Relaxed surfaces of Fe5Co4 (I4/mmm)

Miller indices refer to the conventional cell with roughly a = 2.8 Å, c = 25.5 Å. A slab's termination, or an adsorbate's site, needn't be the most stable one. Unless it was free, the lattice is the bulk crystal's, which may come from another functional.

A (110) slab with O added as an adsorbate (Co40Fe50O, net moment 209.6 μB), relaxed in RPBE with the first 54 atoms held:
91
Lattice="8.1276 0 0 -2.0319 12.9703 0 0 0 22.2676" pbc="T T F"
Fe 0 0 5.793
Fe 4.064 0 5.793
Fe 0 2.859 5.795
Fe 4.064 2.859 5.795
Fe 0 5.705 5.833
Fe 4.064 5.705 5.833
Fe 2.032 7.265 5.833
Fe 6.096 7.265 5.833
Fe 2.032 10.111 5.795
Fe 6.096 10.111 5.795
Co 2.032 1.437 5.939
Co 6.096 1.437 5.939
Co 2.032 4.315 5.935
Co 6.096 4.315 5.935
Co 0 8.655 5.935
Co 4.064 8.655 5.935
Co 0 11.533 5.939
Co 4.064 11.533 5.939
Fe 2.032 0 7.844
Fe 6.096 0 7.844
Fe 2.032 2.872 7.846
Fe 6.096 2.872 7.846
Fe 2.032 5.754 7.842
Fe 6.096 5.754 7.842
Fe 0 7.217 7.842
Fe 4.064 7.217 7.842
Fe 0 10.098 7.846
Fe 4.064 10.098 7.846
Co 0 1.434 7.852
Co 4.064 1.434 7.852
Co 0 4.302 7.855
Co 4.064 4.302 7.855
Co 2.032 8.668 7.855
Co 6.096 8.668 7.855
Co 2.032 11.537 7.852
Co 6.096 11.537 7.852
Fe 0 0 9.884
Fe 4.064 0 9.884
Co 2.032 1.436 9.884
Co 6.096 1.436 9.884
Fe 0 2.867 9.884
Fe 4.064 2.867 9.884
Co 2.032 4.31 9.884
Co 6.096 4.31 9.884
Fe 0 5.736 9.884
Fe 4.064 5.736 9.884
Fe 2.032 7.235 9.884
Fe 6.096 7.235 9.884
Co 0 8.661 9.884
Co 4.064 8.661 9.884
Fe 2.032 10.103 9.884
Fe 6.096 10.103 9.884
Co 0 11.535 9.884
Co 4.064 11.535 9.884
Fe 2.026 0.006 11.937
Fe 6.102 0.006 11.937
Co 0 1.434 11.901
Co 4.064 1.433 11.935
Fe 2.027 2.866 11.935
Fe 6.101 2.866 11.935
Co 0 4.311 11.905
Co 4.064 4.304 11.911
Fe 2.034 5.757 11.919
Fe 6.094 5.756 11.92
Fe 0.001 7.223 11.918
Fe 4.064 7.219 11.922
Co 2.033 8.666 11.911
Co 6.095 8.664 11.908
Fe 0.002 10.094 11.917
Fe 4.062 10.094 11.916
Co 2.032 11.534 11.915
Co 6.096 11.526 11.911
Co 2.04 4.337 13.823
Co 6.087 4.338 13.825
Co 0.004 8.647 13.832
Co 4.061 8.656 13.831
Co 0.008 11.511 13.818
Co 4.057 11.512 13.817
Co 2.035 1.436 13.89
Co 6.092 1.435 13.89
Fe 0 5.727 13.914
Fe 4.064 5.718 13.935
Fe 2.036 7.264 13.935
Fe 6.093 7.271 13.935
Fe 4.065 2.865 13.967
Fe -0.001 2.965 14.006
Fe 2.032 10.1 13.974
Fe 6.097 10.09 13.957
Fe 6.097 12.865 14.014
Fe 2.032 12.963 13.97
O -0.003 1.433 15.077

A (110) slab with O added as an adsorbate (Co40Fe50O, net moment 209.4 μB), relaxed in RPBE with the first 54 atoms held:
91
Lattice="8.1276 0 0 -2.0319 12.9703 0 0 0 22.2676" pbc="T T F"
Fe 0 0 5.793
Fe 4.064 0 5.793
Fe 0 2.859 5.795
Fe 4.064 2.859 5.795
Fe 0 5.705 5.833
Fe 4.064 5.705 5.833
Fe 2.032 7.265 5.833
Fe 6.096 7.265 5.833
Fe 2.032 10.111 5.795
Fe 6.096 10.111 5.795
Co 2.032 1.437 5.939
Co 6.096 1.437 5.939
Co 2.032 4.315 5.935
Co 6.096 4.315 5.935
Co 0 8.655 5.935
Co 4.064 8.655 5.935
Co 0 11.533 5.939
Co 4.064 11.533 5.939
Fe 2.032 0 7.844
Fe 6.096 0 7.844
Fe 2.032 2.872 7.846
Fe 6.096 2.872 7.846
Fe 2.032 5.754 7.842
Fe 6.096 5.754 7.842
Fe 0 7.217 7.842
Fe 4.064 7.217 7.842
Fe 0 10.098 7.846
Fe 4.064 10.098 7.846
Co 0 1.434 7.852
Co 4.064 1.434 7.852
Co 0 4.302 7.855
Co 4.064 4.302 7.855
Co 2.032 8.668 7.855
Co 6.096 8.668 7.855
Co 2.032 11.537 7.852
Co 6.096 11.537 7.852
Fe 0 0 9.884
Fe 4.064 0 9.884
Co 2.032 1.436 9.884
Co 6.096 1.436 9.884
Fe 0 2.867 9.884
Fe 4.064 2.867 9.884
Co 2.032 4.31 9.884
Co 6.096 4.31 9.884
Fe 0 5.736 9.884
Fe 4.064 5.736 9.884
Fe 2.032 7.235 9.884
Fe 6.096 7.235 9.884
Co 0 8.661 9.884
Co 4.064 8.661 9.884
Fe 2.032 10.103 9.884
Fe 6.096 10.103 9.884
Co 0 11.535 9.884
Co 4.064 11.535 9.884
Fe 6.1 0.009 11.94
Co 0.005 1.435 11.913
Co 4.065 1.433 11.919
Fe 2.027 2.878 11.915
Fe 6.099 2.864 11.938
Co 0.003 4.299 11.916
Co 4.064 4.307 11.909
Fe 2.031 5.755 11.923
Fe 6.097 5.757 11.918
Fe 0 7.22 11.921
Fe 4.062 7.218 11.922
Co 2.031 8.667 11.911
Co 6.095 8.665 11.911
Fe -0.001 10.097 11.921
Fe 4.064 10.095 11.914
Co 2.031 11.532 11.913
Co 6.098 11.538 11.922
Fe -0.006 12.965 11.917
Co 2.097 1.435 13.806
Co 2.023 4.319 13.826
Co 6.089 4.354 13.818
Co -0.001 8.647 13.834
Co 4.06 8.656 13.829
Co -0.011 11.53 13.824
Co 4.055 11.496 13.811
Co 6.019 1.435 13.891
Fe 0.003 5.714 13.919
Fe 4.053 5.714 13.933
Fe 2.032 7.271 13.937
Fe 6.092 7.266 13.935
Fe -0.003 2.894 14.046
Fe 4.06 2.882 13.961
Fe 2.02 10.106 13.97
Fe 6.098 10.101 13.962
Fe 2.027 12.946 13.963
Fe 6.087 12.935 14.051
O 7.534 1.435 15.097

A (110) slab with O added as an adsorbate (Co40Fe50O, net moment 209.6 μB), relaxed in RPBE with the first 54 atoms held:
91
Lattice="8.1276 0 0 -2.0319 12.9703 0 0 0 22.2676" pbc="T T F"
Fe 0 0 5.793
Fe 4.064 0 5.793
Fe 0 2.859 5.795
Fe 4.064 2.859 5.795
Fe 0 5.705 5.833
Fe 4.064 5.705 5.833
Fe 2.032 7.265 5.833
Fe 6.096 7.265 5.833
Fe 2.032 10.111 5.795
Fe 6.096 10.111 5.795
Co 2.032 1.437 5.939
Co 6.096 1.437 5.939
Co 2.032 4.315 5.935
Co 6.096 4.315 5.935
Co 0 8.655 5.935
Co 4.064 8.655 5.935
Co 0 11.533 5.939
Co 4.064 11.533 5.939
Fe 2.032 0 7.844
Fe 6.096 0 7.844
Fe 2.032 2.872 7.846
Fe 6.096 2.872 7.846
Fe 2.032 5.754 7.842
Fe 6.096 5.754 7.842
Fe 0 7.217 7.842
Fe 4.064 7.217 7.842
Fe 0 10.098 7.846
Fe 4.064 10.098 7.846
Co 0 1.434 7.852
Co 4.064 1.434 7.852
Co 0 4.302 7.855
Co 4.064 4.302 7.855
Co 2.032 8.668 7.855
Co 6.096 8.668 7.855
Co 2.032 11.537 7.852
Co 6.096 11.537 7.852
Fe 0 0 9.884
Fe 4.064 0 9.884
Co 2.032 1.436 9.884
Co 6.096 1.436 9.884
Fe 0 2.867 9.884
Fe 4.064 2.867 9.884
Co 2.032 4.31 9.884
Co 6.096 4.31 9.884
Fe 0 5.736 9.884
Fe 4.064 5.736 9.884
Fe 2.032 7.235 9.884
Fe 6.096 7.235 9.884
Co 0 8.661 9.884
Co 4.064 8.661 9.884
Fe 2.032 10.103 9.884
Fe 6.096 10.103 9.884
Co 0 11.535 9.884
Co 4.064 11.535 9.884
Fe 2.032 0.004 11.919
Fe 6.095 0.003 11.918
Co 0 1.43 11.911
Co 4.064 1.432 11.914
Fe 2.037 2.869 11.916
Fe 6.09 2.869 11.916
Co 0 4.28 11.901
Co 4.064 4.308 11.915
Fe 2.021 5.76 11.94
Fe 6.107 5.76 11.94
Fe 0 7.225 11.895
Fe 4.063 7.218 11.941
Co 2.024 8.663 11.929
Co 6.104 8.663 11.93
Fe -0.001 10.113 11.909
Fe 4.064 10.089 11.929
Co 2.034 11.54 11.91
Co 6.093 11.54 11.911
Co 2.037 1.43 13.826
Co 6.091 1.434 13.825
Co 2.048 4.288 13.826
Co 6.08 4.291 13.825
Co 0.001 11.542 13.816
Co 4.064 11.553 13.828
Fe 4.063 5.726 13.937
Co 4.066 8.628 13.853
Co -0.001 8.773 13.873
Fe 2.061 10.14 13.947
Fe 0.001 0.007 13.974
Fe 4.061 0 13.975
Fe -0.002 2.84 13.957
Fe 4.065 2.847 13.977
Fe 0.001 5.581 13.965
Fe 1.997 7.259 14.02
Fe 6.132 7.259 14.013
Fe 6.067 10.142 13.95
O 0.033 7.184 14.938

A (110) slab with O2H added as an adsorbate (Co40Fe50HO2, net moment 209.7 μB), relaxed in RPBE with the first 54 atoms held:
93
Lattice="8.1276 0 0 -2.0319 12.9703 0 0 0 22.2676" pbc="T T F"
Fe 0 0 5.793
Fe 4.064 0 5.793
Fe 0 2.859 5.795
Fe 4.064 2.859 5.795
Fe 0 5.705 5.833
Fe 4.064 5.705 5.833
Fe 2.032 7.265 5.833
Fe 6.096 7.265 5.833
Fe 2.032 10.111 5.795
Fe 6.096 10.111 5.795
Co 2.032 1.437 5.939
Co 6.096 1.437 5.939
Co 2.032 4.315 5.935
Co 6.096 4.315 5.935
Co 0 8.655 5.935
Co 4.064 8.655 5.935
Co 0 11.533 5.939
Co 4.064 11.533 5.939
Fe 2.032 0 7.844
Fe 6.096 0 7.844
Fe 2.032 2.872 7.846
Fe 6.096 2.872 7.846
Fe 2.032 5.754 7.842
Fe 6.096 5.754 7.842
Fe 0 7.217 7.842
Fe 4.064 7.217 7.842
Fe 0 10.098 7.846
Fe 4.064 10.098 7.846
Co 0 1.434 7.852
Co 4.064 1.434 7.852
Co 0 4.302 7.855
Co 4.064 4.302 7.855
Co 2.032 8.668 7.855
Co 6.096 8.668 7.855
Co 2.032 11.537 7.852
Co 6.096 11.537 7.852
Fe 0 0 9.884
Fe 4.064 0 9.884
Co 2.032 1.436 9.884
Co 6.096 1.436 9.884
Fe 0 2.867 9.884
Fe 4.064 2.867 9.884
Co 2.032 4.31 9.884
Co 6.096 4.31 9.884
Fe 0 5.736 9.884
Fe 4.064 5.736 9.884
Fe 2.032 7.235 9.884
Fe 6.096 7.235 9.884
Co 0 8.661 9.884
Co 4.064 8.661 9.884
Fe 2.032 10.103 9.884
Fe 6.096 10.103 9.884
Co 0 11.535 9.884
Co 4.064 11.535 9.884
Fe 2.024 0.011 11.919
Co 0.003 1.433 11.921
Co 4.062 1.443 11.905
Fe 2.029 2.877 11.918
Fe 6.097 2.876 11.913
Co -0.002 4.301 11.908
Co 4.061 4.302 11.908
Fe 2.027 5.748 11.915
Fe 6.094 5.746 11.915
Fe -0.007 7.214 11.927
Fe 4.063 7.213 11.909
Co 2.024 8.666 11.922
Co 6.103 8.669 11.923
Fe -0.004 10.091 11.916
Fe 4.059 10.107 11.943
Co 2.026 11.531 11.928
Co 6.113 11.537 11.922
Fe 4.069 12.964 11.93
Co 2.017 1.453 13.825
Co 6.092 1.476 13.808
Co 2.029 4.318 13.83
Co 6.091 4.316 13.829
Co 4.055 8.598 13.817
Co 0.042 11.563 13.838
Fe 4.066 0.063 13.936
Fe -0.004 5.692 13.934
Fe 4.062 5.698 13.934
Fe 2.043 7.212 13.908
Fe 6.093 7.242 13.919
Co -0.04 8.627 13.876
Co 3.975 11.564 13.881
Fe -0.003 2.869 13.963
Fe 4.054 2.873 13.969
Fe 2.077 10.084 14.02
Fe 6.026 10.073 14.046
Fe -0.004 0.029 14.053
O 5.468 11.553 15.11
O 0.505 10.107 15.283
H 0.548 10.127 16.254

A (110) slab with O2H added as an adsorbate (Co40Fe50HO2, net moment 209.9 μB), relaxed in RPBE with the first 54 atoms held:
93
Lattice="8.1276 0 0 -2.0319 12.9703 0 0 0 22.2676" pbc="T T F"
Fe 0 0 5.793
Fe 4.064 0 5.793
Fe 0 2.859 5.795
Fe 4.064 2.859 5.795
Fe 0 5.705 5.833
Fe 4.064 5.705 5.833
Fe 2.032 7.265 5.833
Fe 6.096 7.265 5.833
Fe 2.032 10.111 5.795
Fe 6.096 10.111 5.795
Co 2.032 1.437 5.939
Co 6.096 1.437 5.939
Co 2.032 4.315 5.935
Co 6.096 4.315 5.935
Co 0 8.655 5.935
Co 4.064 8.655 5.935
Co 0 11.533 5.939
Co 4.064 11.533 5.939
Fe 2.032 0 7.844
Fe 6.096 0 7.844
Fe 2.032 2.872 7.846
Fe 6.096 2.872 7.846
Fe 2.032 5.754 7.842
Fe 6.096 5.754 7.842
Fe 0 7.217 7.842
Fe 4.064 7.217 7.842
Fe 0 10.098 7.846
Fe 4.064 10.098 7.846
Co 0 1.434 7.852
Co 4.064 1.434 7.852
Co 0 4.302 7.855
Co 4.064 4.302 7.855
Co 2.032 8.668 7.855
Co 6.096 8.668 7.855
Co 2.032 11.537 7.852
Co 6.096 11.537 7.852
Fe 0 0 9.884
Fe 4.064 0 9.884
Co 2.032 1.436 9.884
Co 6.096 1.436 9.884
Fe 0 2.867 9.884
Fe 4.064 2.867 9.884
Co 2.032 4.31 9.884
Co 6.096 4.31 9.884
Fe 0 5.736 9.884
Fe 4.064 5.736 9.884
Fe 2.032 7.235 9.884
Fe 6.096 7.235 9.884
Co 0 8.661 9.884
Co 4.064 8.661 9.884
Fe 2.032 10.103 9.884
Fe 6.096 10.103 9.884
Co 0 11.535 9.884
Co 4.064 11.535 9.884
Fe 6.091 0.004 11.915
Co 0.002 1.436 11.907
Co 4.068 1.43 11.922
Fe 2.035 2.875 11.906
Fe 6.096 2.875 11.914
Co -0.001 4.294 11.907
Co 4.065 4.306 11.908
Fe 2.024 5.76 11.935
Fe 6.104 5.754 11.928
Fe 0 7.217 11.898
Fe 4.061 7.215 11.928
Co 2.033 8.668 11.931
Co 6.105 8.659 11.919
Fe 0.003 10.108 11.931
Fe 4.062 10.091 11.915
Co 2.034 11.537 11.932
Co 6.103 11.538 11.916
Fe 0.006 12.967 11.934
Co 6.097 1.44 13.82
Co 2.028 1.473 13.811
Co 2.044 4.284 13.814
Co 6.098 4.305 13.828
Co 4.083 8.642 13.832
Co 4.135 11.54 13.802
Fe 4.068 5.701 13.929
Co -0.012 8.664 13.866
Co -0.059 11.536 13.869
Fe 0.009 0.035 13.968
Fe 4.07 0.089 14.042
Fe -0.01 2.857 13.957
Fe 4.075 2.869 13.968
Fe 0.01 5.638 13.983
Fe 6.068 7.24 13.972
Fe 2.064 7.259 14.024
Fe 2.077 10.066 14.005
Fe 6.096 10.104 13.951
O 0.367 7.162 15.025
O 1.463 11.539 15.303
H 1.288 11.531 16.258
